Relaxed surfaces of TeGe2Se (R3m)

Miller indices refer to the conventional cell with roughly a = 4.0 Å, c = 20.4 Å. A slab's termination, or an adsorbate's site, needn't be the most stable one. Unless it was free, the lattice is the bulk crystal's, which may come from another functional.

A (11-20) slab (14 Ge, 7 Se and 7 Te atoms), relaxed in r2SCAN+rVV10:
28
Lattice="6.9558 0 0 2.3186 7.1141 0 0 0 26.3078" pbc="T T F"
Te 0.041 0.077 7
Ge 2.152 1.695 7.246
Se 4.716 3.676 7.222
Ge 6.76 4.968 7.28
Ge 5.821 1.622 8.949
Ge 3.422 5.125 8.855
Se 1.218 3.546 8.968
Te 5.838 7.112 9.02
Te 0.057 0.044 11.128
Ge 2.293 1.474 11.186
Se 4.738 3.651 11.19
Ge 6.883 4.85 11.245
Ge 5.823 1.609 13.154
Se 1.231 3.526 13.154
Ge 3.53 4.952 13.154
Te 5.891 7.023 13.154
Ge 2.293 1.474 15.122
Se 4.738 3.651 15.118
Ge 6.883 4.85 15.063
Te 0.057 0.044 15.18
Se 1.218 3.546 17.34
Te 5.838 7.112 17.288
Ge 5.821 1.622 17.359
Ge 3.422 5.125 17.453
Ge 6.76 4.968 19.028
Ge 2.152 1.695 19.062
Se 4.716 3.676 19.086
Te 0.041 0.077 19.307

A (11-20) slab (20 Ge, 10 Se and 10 Te atoms), relaxed in r2SCAN+rVV10 with the first 16 atoms held:
40
Lattice="6.9558 0 0 2.3186 7.1141 0 0 0 32.3317" pbc="T T F"
Ge 5.797 1.526 13.154
Se 8.115 3.724 13.154
Ge 3.478 4.963 13.154
Te 5.797 7.108 13.154
Ge 2.319 1.526 15.162
Se 4.637 3.724 15.162
Ge 6.956 4.963 15.162
Te 2.319 7.108 15.162
Ge 5.797 1.526 17.17
Se 8.115 3.724 17.17
Ge 3.478 4.963 17.17
Te 5.797 7.108 17.17
Ge 2.319 1.526 19.178
Se 4.637 3.724 19.178
Ge 6.956 4.963 19.178
Te 2.319 7.108 19.178
Te 6.898 0.173 7.004
Ge 2.051 1.797 7.24
Se 4.621 3.769 7.203
Ge 6.663 5.068 7.288
Ge 3.345 5.198 8.845
Te 3.418 0.121 9.024
Ge 5.742 1.716 8.961
Se 8.075 3.654 8.97
Te 6.94 0.094 11.113
Ge 2.25 1.556 11.205
Se 4.644 3.723 11.191
Ge 6.815 4.947 11.254
Ge 5.727 1.556 21.127
Se 8.122 3.723 21.141
Ge 3.337 4.947 21.077
Te 3.462 0.094 21.219
Te 6.896 0.121 23.308
Ge 2.264 1.716 23.371
Se 4.597 3.654 23.362
Ge 6.823 5.198 23.487
Ge 3.185 5.068 25.044
Ge 5.529 1.797 25.092
Se 8.098 3.769 25.129
Te 3.42 0.173 25.328
